Relaxed structures from a DFT study of F at the coincidence interface of Cu(111) with β-Si3N4(0001)

They can include metastable forms and reference structures, such as a clean host or a free molecule. Learned potentials proposed many of the starting structures, and made any amorphous part.

A periodic cell (Cu59FN32Si24), relaxed in r2SCAN with the first 23 atoms held:
116
Lattice="7.5849 0 0 -3.7924 6.5687 0 0 0 25.8632" pbc="T T T"
N 2.398 0.211 22.353
N 6.218 1.977 22.353
Si 0.215 2.674 22.405
N 0.006 4.386 22.438
N 2.779 4.402 22.353
Si -1.581 5.061 22.405
Si 1.384 5.423 22.405
Si 2.376 1.151 23.797
Si 5.415 1.488 23.797
N 1.024 2.183 23.835
N 3.799 2.197 23.798
Si 3.604 3.951 23.797
N -2.411 4.607 23.835
N 1.406 6.37 23.835
Cu 0.073 2.855 25.473
Cu -1.353 5.094 25.473
Cu 1.299 5.21 25.473
Cu 3.699 0.677 25.832
Cu 5.165 2.87 25.832
Cu 2.532 3.043 25.832
Cu 1.276 0.68 25.851
Cu 6.373 0.77 25.851
Cu 3.747 5.14 25.851
Cu 0.009 4.341 1.669
Cu 1.27 2.167 1.945
Cu 5.074 4.339 1.946
Cu -1.262 6.478 1.949
Cu 1.264 6.515 1.932
Cu 3.801 2.149 1.975
Cu -1.215 2.17 1.962
Cu 2.502 4.368 1.967
Cu 3.799 6.536 2.003
Cu 0.012 1.394 4.019
Cu 2.53 1.373 3.999
Cu 5.072 1.377 3.996
Cu -1.243 3.583 3.969
Cu 1.254 3.581 3.977
Cu 3.794 3.577 3.998
Cu 0.011 5.737 3.959
Cu -2.518 5.757 4.014
Cu 2.525 5.763 4.016
Cu 3.801 0.604 6.041
Cu 5.064 2.805 6.036
Cu -1.249 4.986 6.043
Cu 1.267 0.618 6.062
Cu 6.327 0.612 6.057
Cu 0.007 2.815 6.062
Cu 2.529 2.809 6.051
Cu 1.268 4.99 6.068
Cu 3.797 4.99 6.052
Cu 1.267 2.04 8.104
Cu 3.798 2.039 8.095
Cu 6.317 2.028 8.101
Cu 0.005 4.238 8.129
Cu 2.548 4.236 8.143
Cu 5.057 4.222 8.082
Cu -1.266 6.404 8.096
Cu 1.271 6.427 8.119
Cu 3.789 6.405 8.098
Cu -0.01 1.263 10.133
Cu 2.542 1.27 10.112
Cu -1.246 3.47 10.123
Cu 1.274 3.474 10.133
Cu -2.535 5.601 10.145
Cu 5.04 1.298 10.197
Cu 3.804 3.438 10.202
Cu 0.005 5.662 10.176
Cu 2.504 5.662 10.225
Cu 1.25 0.415 12.063
Cu 6.265 0.538 12.21
Cu 3.806 0.561 12.213
Cu 5.211 2.885 12.219
Cu 3.869 4.882 12.22
F 1.175 2.523 12.499
N 2.406 0.234 13.632
N 6.299 1.999 13.648
N -0.052 4.491 13.556
Si -1.675 5.097 13.645
N 2.72 4.564 13.709
Si 1.343 5.547 13.667
Si 0.202 2.82 13.758
N 3.796 2.272 14.971
Si 2.423 1.22 15.057
Si 5.385 1.583 15.079
N 1.04 2.271 15.143
Si 3.553 3.993 15.071
N -2.427 4.646 15.135
N 1.333 6.452 15.16
N 2.379 0.281 16.535
N -0.005 4.432 16.549
N 6.206 2.012 16.559
Si 0.201 2.718 16.592
N 2.778 4.449 16.566
Si -1.587 5.125 16.562
Si 1.378 5.467 16.575
Si 2.411 1.201 18.001
Si 5.378 1.548 18.009
N 1.008 2.213 18.031
N 3.794 2.235 17.988
Si 3.593 3.951 18.002
N -2.412 4.659 18.015
N 1.403 6.397 18.034
N 2.392 0.246 19.453
N 6.207 1.99 19.467
Si 0.203 2.695 19.485
N 0.003 4.408 19.481
N 2.79 4.425 19.464
Si -1.581 5.093 19.471
Si 1.387 5.439 19.478
Si 2.409 1.179 20.911
Si 5.379 1.518 20.911
N 1.011 2.193 20.93
N 3.796 2.208 20.933
Si 3.603 3.925 20.907
N -2.404 4.63 20.924
N 1.407 6.368 20.935

A periodic cell (Cu59FN32Si24), relaxed in r2SCAN with the first 23 atoms held:
116
Lattice="7.5849 0 0 -3.7924 6.5687 0 0 0 25.8632" pbc="T T T"
N 2.398 0.211 22.353
N 6.218 1.977 22.353
Si 0.215 2.674 22.405
N 0.006 4.386 22.438
N 2.779 4.402 22.353
Si -1.581 5.061 22.405
Si 1.384 5.423 22.405
Si 2.376 1.151 23.797
Si 5.415 1.488 23.797
N 1.024 2.183 23.835
N 3.799 2.197 23.798
Si 3.604 3.951 23.797
N -2.411 4.607 23.835
N 1.406 6.37 23.835
Cu 0.073 2.855 25.473
Cu -1.353 5.094 25.473
Cu 1.299 5.21 25.473
Cu 3.699 0.677 25.832
Cu 5.165 2.87 25.832
Cu 2.532 3.043 25.832
Cu 1.276 0.68 25.851
Cu 6.373 0.77 25.851
Cu 3.747 5.14 25.851
Cu -0.01 4.4 1.666
Cu 5.039 0.011 1.947
Cu 1.249 2.223 1.94
Cu -2.525 4.395 1.942
Cu -0.009 0.019 2.003
Cu -1.231 2.228 1.963
Cu 3.782 2.212 1.981
Cu 2.479 4.43 1.956
Cu -1.278 6.543 1.965
Cu -0.026 1.502 4.016
Cu 2.493 1.487 4.003
Cu 5.041 1.493 4.005
Cu -1.278 3.698 3.972
Cu 1.213 3.696 3.961
Cu 3.758 3.697 4.003
Cu -2.554 5.865 4.022
Cu -0.024 5.853 3.976
Cu 2.491 5.876 4.023
Cu 3.753 0.769 6.042
Cu 2.47 2.973 6.034
Cu 5.015 2.972 6.046
Cu 1.21 0.779 6.061
Cu 6.281 0.778 6.08
Cu -0.048 2.975 6.056
Cu -1.306 5.155 6.057
Cu 1.216 5.152 6.069
Cu 3.745 5.165 6.078
Cu 2.453 0.073 8.1
Cu 5.011 0.058 8.112
Cu 1.19 2.255 8.101
Cu 3.717 2.25 8.074
Cu 6.256 2.254 8.132
Cu -0.073 4.44 8.113
Cu 2.477 4.43 8.133
Cu 4.988 4.443 8.112
Cu 7.528 0.075 8.159
Cu 4.956 1.521 10.133
Cu 2.405 1.564 10.147
Cu 1.165 3.743 10.146
Cu -0.079 5.924 10.096
Cu 3.745 3.671 10.196
Cu -1.337 3.753 10.164
Cu -2.58 5.915 10.204
Cu 2.498 5.887 10.192
Cu -0.111 1.562 10.257
Cu 3.587 0.902 12.13
Cu 1.121 0.87 12.231
Cu 5.215 2.838 12.197
Cu 2.351 3.03 12.206
Cu 4.068 4.99 12.216
F 1.541 6.323 12.486
N 0.019 4.375 13.506
N 2.416 0.176 13.635
Si 0.221 2.629 13.63
Si -1.603 5.03 13.625
N 6.213 2.067 13.667
N 2.791 4.366 13.652
Si 1.411 5.336 13.761
N 3.81 2.165 15.024
Si 2.418 1.141 15.074
Si 5.415 1.513 15.06
N 1.032 2.177 15.116
Si 3.617 3.879 15.089
N -2.398 4.599 15.124
N 1.421 6.349 15.132
N 0.019 4.377 16.534
N 2.4 0.216 16.553
N 6.217 1.946 16.554
Si 0.207 2.658 16.558
N 2.807 4.381 16.555
Si -1.567 5.066 16.563
Si 1.409 5.402 16.584
Si 2.419 1.16 18.003
Si 5.392 1.503 18.004
N 1.017 2.175 18.016
N 3.807 2.186 18.001
Si 3.61 3.9 18.01
N -2.396 4.609 18.018
N 1.422 6.35 18.025
N 2.395 0.218 19.461
N 6.216 1.959 19.461
Si 0.212 2.666 19.471
N 0.012 4.38 19.477
N 2.8 4.396 19.462
Si -1.573 5.064 19.475
Si 1.396 5.409 19.48
Si 2.411 1.167 20.909
Si 5.385 1.505 20.909
N 1.013 2.183 20.927
N 3.801 2.193 20.934
Si 3.607 3.91 20.912
N -2.4 4.613 20.927
N 1.413 6.354 20.927

A periodic cell (Cu60FN32Si24), relaxed in r2SCAN with the first 23 atoms held:
117
Lattice="7.5849 0 0 -3.7924 6.5687 0 0 0 25.8632" pbc="T T T"
N 2.398 0.211 22.353
N 6.218 1.977 22.353
Si 0.215 2.674 22.405
N 0.006 4.386 22.438
N 2.779 4.402 22.353
Si -1.581 5.061 22.405
Si 1.384 5.423 22.405
Si 2.376 1.151 23.797
Si 5.415 1.488 23.797
N 1.024 2.183 23.835
N 3.799 2.197 23.798
Si 3.604 3.951 23.797
N -2.411 4.607 23.835
N 1.406 6.37 23.835
Cu 0.073 2.855 25.473
Cu -1.353 5.094 25.473
Cu 1.299 5.21 25.473
Cu 3.699 0.677 25.832
Cu 5.165 2.87 25.832
Cu 2.532 3.043 25.832
Cu 1.276 0.68 25.851
Cu 6.373 0.77 25.851
Cu 3.747 5.14 25.851
Cu 0.017 4.424 1.657
Cu 5.062 0.034 1.941
Cu 1.275 2.244 1.93
Cu -1.199 2.253 1.946
Cu -2.493 4.42 1.923
Cu 2.503 4.452 1.945
Cu 0.015 0.039 1.994
Cu 3.811 2.236 1.966
Cu -1.251 6.567 1.962
Cu -1.222 3.747 3.943
Cu 1.264 3.739 3.941
Cu 0.026 1.545 3.994
Cu 2.548 1.534 3.978
Cu 5.091 1.54 3.984
Cu 3.813 3.74 3.973
Cu -2.502 5.907 4
Cu 0.026 5.898 3.968
Cu 2.54 5.917 4.003
Cu 1.293 0.843 6.019
Cu 3.824 0.835 6.021
Cu 6.353 0.84 6.039
Cu 0.027 3.041 6.021
Cu 2.552 3.037 6
Cu 5.095 3.042 6.01
Cu -1.233 5.219 6.042
Cu 1.288 5.214 6.042
Cu 3.827 5.222 6.036
Cu 1.304 2.342 8.04
Cu 3.827 2.337 8.043
Cu 0.052 0.144 8.07
Cu 5.101 0.145 8.074
Cu 2.544 0.157 8.082
Cu -1.238 2.333 8.079
Cu -2.499 4.521 8.098
Cu 0.021 4.521 8.087
Cu 2.581 4.52 8.08
Cu 5.06 1.633 10.122
Cu 0.082 1.66 10.079
Cu 2.546 1.674 10.102
Cu -1.22 3.82 10.149
Cu 1.292 3.854 10.083
Cu 0.021 6.019 10.063
Cu 2.612 6.002 10.111
Cu 3.839 3.798 10.17
Cu -2.467 5.991 10.19
Cu 6.526 1.012 12.012
Cu 3.623 1.03 12.14
Cu 1.262 0.978 12.202
Cu 2.424 3.145 12.169
Cu 5.14 3.081 12.224
Cu 3.98 5.213 12.21
F 1.234 6.135 12.5
N 2.421 0.138 13.636
Si 0.19 2.556 13.647
N -0.052 4.274 13.606
Si -1.653 4.991 13.63
N 6.14 1.998 13.666
N 2.753 4.404 13.685
Si 1.309 5.248 13.853
N 3.757 2.156 15.033
Si 2.386 1.098 15.075
Si 5.343 1.481 15.093
N 0.985 2.111 15.129
Si 3.579 3.876 15.105
N -2.434 4.578 15.146
N 1.349 6.325 15.17
N 2.384 0.188 16.564
N 6.178 1.928 16.556
Si 0.177 2.625 16.569
N -0.008 4.345 16.56
N 2.775 4.367 16.576
Si -1.593 5.039 16.577
Si 1.373 5.379 16.622
Si 2.399 1.139 18.008
Si 5.366 1.492 18.019
N 0.993 2.148 18.019
N 3.782 2.172 18.007
Si 3.588 3.886 18.024
N -2.417 4.59 18.033
N 1.399 6.34 18.047
N 2.384 0.205 19.466
N 6.202 1.954 19.463
Si 0.199 2.655 19.476
N 0 4.369 19.484
N 2.784 4.386 19.473
Si -1.585 5.053 19.482
Si 1.382 5.399 19.497
Si 2.405 1.161 20.91
Si 5.379 1.503 20.916
N 1.007 2.176 20.926
N 3.794 2.188 20.935
Si 3.602 3.903 20.919
N -2.406 4.606 20.933
N 1.406 6.353 20.933

A periodic cell (Cu60FN32Si24), relaxed in r2SCAN with the first 23 atoms held:
117
Lattice="7.5849 0 0 -3.7924 6.5687 0 0 0 25.8632" pbc="T T T"
N 2.398 0.211 22.353
N 6.218 1.977 22.353
Si 0.215 2.674 22.405
N 0.006 4.386 22.438
N 2.779 4.402 22.353
Si -1.581 5.061 22.405
Si 1.384 5.423 22.405
Si 2.376 1.151 23.797
Si 5.415 1.488 23.797
N 1.024 2.183 23.835
N 3.799 2.197 23.798
Si 3.604 3.951 23.797
N -2.411 4.607 23.835
N 1.406 6.37 23.835
Cu 0.073 2.855 25.473
Cu -1.353 5.094 25.473
Cu 1.299 5.21 25.473
Cu 3.699 0.677 25.832
Cu 5.165 2.87 25.832
Cu 2.532 3.043 25.832
Cu 1.276 0.68 25.851
Cu 6.373 0.77 25.851
Cu 3.747 5.14 25.851
Cu 0.008 4.394 1.664
Cu 5.053 0.003 1.942
Cu 1.267 2.218 1.938
Cu -2.507 4.391 1.942
Cu 0.009 0.014 1.998
Cu -1.212 2.225 1.957
Cu 3.801 2.205 1.976
Cu 2.498 4.422 1.958
Cu -1.263 6.537 1.963
Cu 0.01 1.49 4.009
Cu 2.528 1.478 3.998
Cu 5.074 1.482 3.995
Cu -1.242 3.687 3.968
Cu 1.25 3.68 3.962
Cu 3.794 3.68 4.002
Cu 0.007 5.841 3.973
Cu -2.523 5.855 4.018
Cu 2.527 5.864 4.011
Cu 3.799 0.758 6.038
Cu 0.006 2.956 6.046
Cu 2.524 2.953 6.049
Cu 5.064 2.953 6.043
Cu 1.266 5.135 6.044
Cu 1.265 0.763 6.054
Cu 6.33 0.76 6.057
Cu -1.261 5.138 6.057
Cu 3.795 5.141 6.063
Cu 0.002 0.041 8.116
Cu 2.514 0.049 8.115
Cu 5.077 0.048 8.081
Cu -1.264 2.217 8.108
Cu 1.26 2.219 8.108
Cu 3.789 2.227 8.105
Cu -2.539 4.421 8.116
Cu 0.002 4.417 8.093
Cu 2.539 4.418 8.126
Cu 0.115 5.954 10.046
Cu -1.269 3.595 10.086
Cu 1.277 3.677 10.117
Cu -0.007 1.514 10.22
Cu 2.519 1.536 10.196
Cu 5.033 1.512 10.202
Cu 3.802 3.674 10.226
Cu -2.603 5.921 10.174
Cu 2.534 5.864 10.207
F -1.002 5.098 11.438
Cu 6.194 0.613 12.243
Cu 2.403 2.981 12.248
Cu 3.755 0.704 12.261
Cu 1.131 0.88 12.252
Cu 5.056 2.952 12.296
Cu 3.833 5.138 12.264
N 2.392 0.154 13.634
Si 0.263 2.668 13.649
N -0.001 4.38 13.617
Si -1.641 4.996 13.615
N 6.228 2.037 13.654
N 2.68 4.375 13.683
Si 1.348 5.48 13.653
N 3.783 2.184 14.995
Si 2.403 1.13 15.075
Si 5.386 1.53 15.086
N 1.017 2.158 15.136
Si 3.564 3.903 15.091
N -2.438 4.599 15.13
N 1.399 6.383 15.142
N -0.001 4.381 16.548
N 2.395 0.214 16.554
N 6.196 1.974 16.56
Si 0.197 2.666 16.57
N 2.778 4.386 16.565
Si -1.588 5.062 16.564
Si 1.383 5.411 16.573
Si 2.408 1.159 18.004
Si 5.377 1.509 18.01
N 1.004 2.171 18.021
N 3.791 2.192 17.995
Si 3.593 3.907 18.012
N -2.414 4.615 18.022
N 1.411 6.357 18.024
N 2.389 0.219 19.461
N 6.206 1.964 19.463
Si 0.203 2.669 19.476
N 0.003 4.383 19.479
N 2.788 4.398 19.466
Si -1.581 5.066 19.474
Si 1.387 5.414 19.478
Si 2.407 1.168 20.909
Si 5.38 1.506 20.912
N 1.009 2.182 20.927
N 3.797 2.195 20.934
Si 3.603 3.911 20.912
N -2.404 4.615 20.928
N 1.408 6.356 20.929

A periodic cell (Cu60FN32Si24), relaxed in r2SCAN with the first 23 atoms held:
117
Lattice="7.5849 0 0 -3.7924 6.5687 0 0 0 25.8632" pbc="T T T"
N 2.398 0.211 22.353
N 6.218 1.977 22.353
Si 0.215 2.674 22.405
N 0.006 4.386 22.438
N 2.779 4.402 22.353
Si -1.581 5.061 22.405
Si 1.384 5.423 22.405
Si 2.376 1.151 23.797
Si 5.415 1.488 23.797
N 1.024 2.183 23.835
N 3.799 2.197 23.798
Si 3.604 3.951 23.797
N -2.411 4.607 23.835
N 1.406 6.37 23.835
Cu 0.073 2.855 25.473
Cu -1.353 5.094 25.473
Cu 1.299 5.21 25.473
Cu 3.699 0.677 25.832
Cu 5.165 2.87 25.832
Cu 2.532 3.043 25.832
Cu 1.276 0.68 25.851
Cu 6.373 0.77 25.851
Cu 3.747 5.14 25.851
Cu 0.005 4.387 1.663
Cu 1.265 2.212 1.935
Cu -2.508 4.384 1.935
Cu 1.26 6.565 1.937
Cu 0.005 0.008 1.995
Cu -1.214 2.216 1.956
Cu 3.798 2.198 1.971
Cu 2.495 4.417 1.953
Cu -1.265 6.527 1.954
Cu 0.008 1.475 4.005
Cu 2.525 1.462 3.988
Cu 5.067 1.468 3.991
Cu -1.247 3.672 3.96
Cu 1.247 3.667 3.957
Cu 3.79 3.667 3.989
Cu -2.525 5.842 4.005
Cu 0.005 5.828 3.96
Cu 2.524 5.851 4.005
Cu 1.259 0.743 6.046
Cu 3.793 0.739 6.034
Cu 6.32 0.741 6.047
Cu -0.002 2.936 6.034
Cu 2.522 2.932 6.034
Cu 5.056 2.935 6.034
Cu -1.265 5.12 6.034
Cu 1.26 5.119 6.033
Cu 3.792 5.124 6.046
Cu -0.007 0.015 8.108
Cu 2.505 0.025 8.094
Cu 5.064 0.018 8.086
Cu 1.255 2.194 8.086
Cu 3.786 2.203 8.096
Cu 6.314 2.188 8.098
Cu -0.008 4.395 8.068
Cu 2.538 4.403 8.097
Cu 5.041 4.404 8.086
Cu -1.365 3.608 10.06
Cu 1.355 3.614 10.059
Cu -0.014 5.969 10.054
Cu -0.013 1.468 10.196
Cu 2.521 1.496 10.203
Cu 5.032 1.468 10.206
Cu 3.802 3.655 10.204
Cu -2.546 5.866 10.191
Cu 2.533 5.855 10.194
F -0.006 4.404 11.273
Cu 6.237 0.605 12.237
Cu 1.182 0.878 12.236
Cu 3.947 5.121 12.237
Cu 3.782 0.657 12.264
Cu 2.451 2.981 12.263
Cu 5.136 2.971 12.265
N 2.412 0.159 13.65
N 6.25 2.026 13.652
Si 0.281 2.669 13.66
N 0.001 4.39 13.696
N 2.715 4.412 13.652
Si -1.63 5.007 13.659
Si 1.353 5.492 13.66
N 3.794 2.198 14.99
Si 2.42 1.14 15.083
Si 5.397 1.539 15.085
N 1.034 2.167 15.148
Si 3.564 3.916 15.084
N -2.438 4.605 15.148
N 1.41 6.393 15.149
N 2.405 0.22 16.561
N 6.203 1.984 16.562
Si 0.206 2.675 16.577
N 0.003 4.388 16.568
N 2.777 4.391 16.562
Si -1.583 5.069 16.577
Si 1.385 5.42 16.578
Si 2.413 1.165 18.009
Si 5.382 1.517 18.01
N 1.009 2.175 18.028
N 3.796 2.198 17.996
Si 3.593 3.912 18.01
N -2.415 4.623 18.028
N 1.417 6.364 18.029
N 2.394 0.222 19.465
N 6.209 1.97 19.465
Si 0.206 2.673 19.479
N 0.004 4.387 19.484
N 2.788 4.4 19.466
Si -1.58 5.069 19.479
Si 1.388 5.418 19.48
Si 2.409 1.17 20.911
Si 5.381 1.508 20.912
N 1.011 2.184 20.93
N 3.798 2.197 20.935
Si 3.603 3.913 20.911
N -2.405 4.617 20.93
N 1.41 6.359 20.931

A periodic cell (Cu59FN32Si24), relaxed in r2SCAN with the first 23 atoms held:
116
Lattice="7.5849 0 0 -3.7924 6.5687 0 0 0 25.8632" pbc="T T T"
N 2.398 0.211 22.353
N 6.218 1.977 22.353
Si 0.215 2.674 22.405
N 0.006 4.386 22.438
N 2.779 4.402 22.353
Si -1.581 5.061 22.405
Si 1.384 5.423 22.405
Si 2.376 1.151 23.797
Si 5.415 1.488 23.797
N 1.024 2.183 23.835
N 3.799 2.197 23.798
Si 3.604 3.951 23.797
N -2.411 4.607 23.835
N 1.406 6.37 23.835
Cu 0.073 2.855 25.473
Cu -1.353 5.094 25.473
Cu 1.299 5.21 25.473
Cu 3.699 0.677 25.832
Cu 5.165 2.87 25.832
Cu 2.532 3.043 25.832
Cu 1.276 0.68 25.851
Cu 6.373 0.77 25.851
Cu 3.747 5.14 25.851
Cu 0.013 4.388 1.672
Cu 0.012 0.01 2.011
Cu -1.206 2.219 1.968
Cu 1.274 2.213 1.951
Cu 3.806 2.2 1.988
Cu -2.502 4.385 1.952
Cu 2.504 4.415 1.969
Cu -1.256 6.533 1.969
Cu 1.268 6.567 1.952
Cu 0.027 1.479 4.036
Cu 2.541 1.464 4.021
Cu 5.086 1.471 4.015
Cu -1.228 3.676 3.987
Cu 1.266 3.669 3.99
Cu 3.807 3.671 4.021
Cu -2.507 5.846 4.031
Cu 0.021 5.831 3.99
Cu 2.541 5.851 4.037
Cu 1.282 0.746 6.099
Cu 3.818 0.742 6.07
Cu 6.344 0.749 6.085
Cu 0.023 2.939 6.082
Cu 2.542 2.937 6.077
Cu 5.082 2.941 6.07
Cu -1.247 5.129 6.074
Cu 1.286 5.122 6.08
Cu 3.819 5.13 6.093
Cu 5.094 0.013 8.134
Cu 3.808 2.211 8.122
Cu 0.026 4.404 8.108
Cu 0.024 0.018 8.165
Cu 2.551 0.027 8.16
Cu -1.235 2.208 8.157
Cu 1.285 2.227 8.164
Cu -2.496 4.401 8.153
Cu 2.553 4.387 8.166
Cu 0.031 1.475 10.229
Cu 2.558 1.503 10.202
Cu 5.065 1.472 10.216
Cu 3.867 3.647 10.197
Cu -1.223 3.654 10.191
Cu 2.572 5.836 10.211
Cu -2.485 5.855 10.242
Cu 0.037 5.896 10.169
F 0.643 4.12 10.879
Cu 6.256 0.611 12.239
Cu 1.205 0.869 12.244
Cu 2.381 3.027 12.153
Cu 3.947 5.116 12.235
Cu 3.784 0.706 12.269
Cu 5.105 2.963 12.266
N -0.007 4.39 13.536
N 6.237 2.039 13.646
Si 0.274 2.662 13.611
N 2.697 4.399 13.619
Si -1.632 5.016 13.62
Si 1.347 5.495 13.61
N 2.43 0.157 13.652
N 3.79 2.2 14.982
Si 2.413 1.149 15.071
Si 5.389 1.534 15.071
N 1.025 2.18 15.116
Si 3.558 3.916 15.055
N -2.439 4.606 15.114
N 1.399 6.384 15.116
N 2.39 0.226 16.548
N 6.199 1.974 16.548
N -0.006 4.389 16.524
N 2.777 4.394 16.54
Si 0.197 2.674 16.553
Si -1.592 5.074 16.551
Si 1.381 5.418 16.552
Si 2.405 1.168 17.999
Si 5.377 1.513 18
N 1.003 2.183 18.01
N 3.791 2.198 17.985
Si 3.59 3.913 17.993
N -2.416 4.623 18.009
N 1.409 6.359 18.01
N 2.386 0.225 19.455
N 6.205 1.965 19.456
Si 0.201 2.673 19.468
N 0 4.387 19.469
N 2.789 4.401 19.454
Si -1.585 5.071 19.467
Si 1.386 5.417 19.468
Si 2.406 1.17 20.907
Si 5.38 1.507 20.908
N 1.007 2.186 20.923
N 3.796 2.197 20.93
Si 3.601 3.914 20.905
N -2.405 4.618 20.924
N 1.408 6.356 20.924

A periodic cell (Cu59FN32Si24), relaxed in r2SCAN with the first 23 atoms held:
116
Lattice="7.5849 0 0 -3.7924 6.5687 0 0 0 25.8632" pbc="T T T"
N 2.398 0.211 22.353
N 6.218 1.977 22.353
Si 0.215 2.674 22.405
N 0.006 4.386 22.438
N 2.779 4.402 22.353
Si -1.581 5.061 22.405
Si 1.384 5.423 22.405
Si 2.376 1.151 23.797
Si 5.415 1.488 23.797
N 1.024 2.183 23.835
N 3.799 2.197 23.798
Si 3.604 3.951 23.797
N -2.411 4.607 23.835
N 1.406 6.37 23.835
Cu 0.073 2.855 25.473
Cu -1.353 5.094 25.473
Cu 1.299 5.21 25.473
Cu 3.699 0.677 25.832
Cu 5.165 2.87 25.832
Cu 2.532 3.043 25.832
Cu 1.276 0.68 25.851
Cu 6.373 0.77 25.851
Cu 3.747 5.14 25.851
Cu 0.001 4.352 1.674
Cu 1.263 2.176 1.947
Cu 1.257 6.529 1.94
Cu -1.225 2.178 1.967
Cu 3.792 2.159 1.983
Cu 5.067 4.348 1.951
Cu 2.495 4.378 1.968
Cu -1.268 6.491 1.957
Cu 3.795 6.545 2.006
Cu 0.002 1.41 4.027
Cu 2.519 1.392 4.013
Cu 5.061 1.397 4.011
Cu -1.253 3.6 3.975
Cu 1.245 3.598 3.982
Cu 3.782 3.598 4.015
Cu -2.53 5.772 4.024
Cu -0.001 5.76 3.971
Cu 2.516 5.78 4.02
Cu -1.268 5.009 6.05
Cu 1.249 0.639 6.071
Cu 3.784 0.639 6.06
Cu 6.311 0.636 6.069
Cu -0.011 2.839 6.065
Cu 2.51 2.837 6.074
Cu 5.047 2.837 6.054
Cu 1.249 5.02 6.072
Cu 3.774 5.023 6.077
Cu 1.256 2.051 8.118
Cu 3.764 2.076 8.136
Cu 6.294 2.067 8.112
Cu -0.01 4.248 8.132
Cu 5.032 4.269 8.115
Cu -1.279 6.443 8.089
Cu 1.25 6.466 8.129
Cu 3.775 6.453 8.138
Cu 2.511 4.264 8.165
Cu -1.29 3.515 10.147
Cu 0.07 5.591 10.15
Cu -0.055 1.343 10.164
Cu 5.033 1.355 10.197
Cu 1.247 3.432 10.176
Cu 3.776 3.509 10.222
Cu -2.583 5.673 10.167
Cu 2.494 5.701 10.268
F 2.639 0.602 10.709
Cu 6.316 0.639 12.229
Cu 1.183 1.031 12.228
Cu 5.108 2.946 12.242
Cu 3.975 5.126 12.243
Cu 3.944 0.547 12.336
Cu 2.383 3.136 12.275
N -0.013 4.432 13.512
N 2.432 0.222 13.617
Si 0.263 2.702 13.613
Si -1.645 5.072 13.608
N 6.235 2.072 13.655
N 2.716 4.507 13.676
Si 1.334 5.544 13.656
N 3.787 2.256 14.985
Si 2.416 1.193 15.06
Si 5.385 1.583 15.081
N 1.023 2.22 15.114
Si 3.572 3.975 15.081
N -2.423 4.652 15.117
N 1.38 6.436 15.149
N 2.396 0.264 16.539
N 0.004 4.423 16.526
N 6.2 2.012 16.558
Si 0.201 2.706 16.557
N 2.786 4.439 16.56
Si -1.58 5.112 16.553
Si 1.386 5.456 16.571
Si 2.41 1.195 17.998
Si 5.38 1.542 18.007
N 1.006 2.207 18.012
N 3.796 2.227 17.989
Si 3.599 3.942 18.003
N -2.407 4.65 18.008
N 1.41 6.389 18.028
N 2.39 0.243 19.452
N 6.209 1.984 19.464
Si 0.205 2.69 19.473
N 0.006 4.404 19.473
N 2.793 4.421 19.461
Si -1.579 5.089 19.468
Si 1.389 5.435 19.475
Si 2.409 1.177 20.909
Si 5.381 1.516 20.91
N 1.01 2.193 20.924
N 3.798 2.205 20.931
Si 3.605 3.923 20.907
N -2.402 4.628 20.922
N 1.408 6.366 20.932
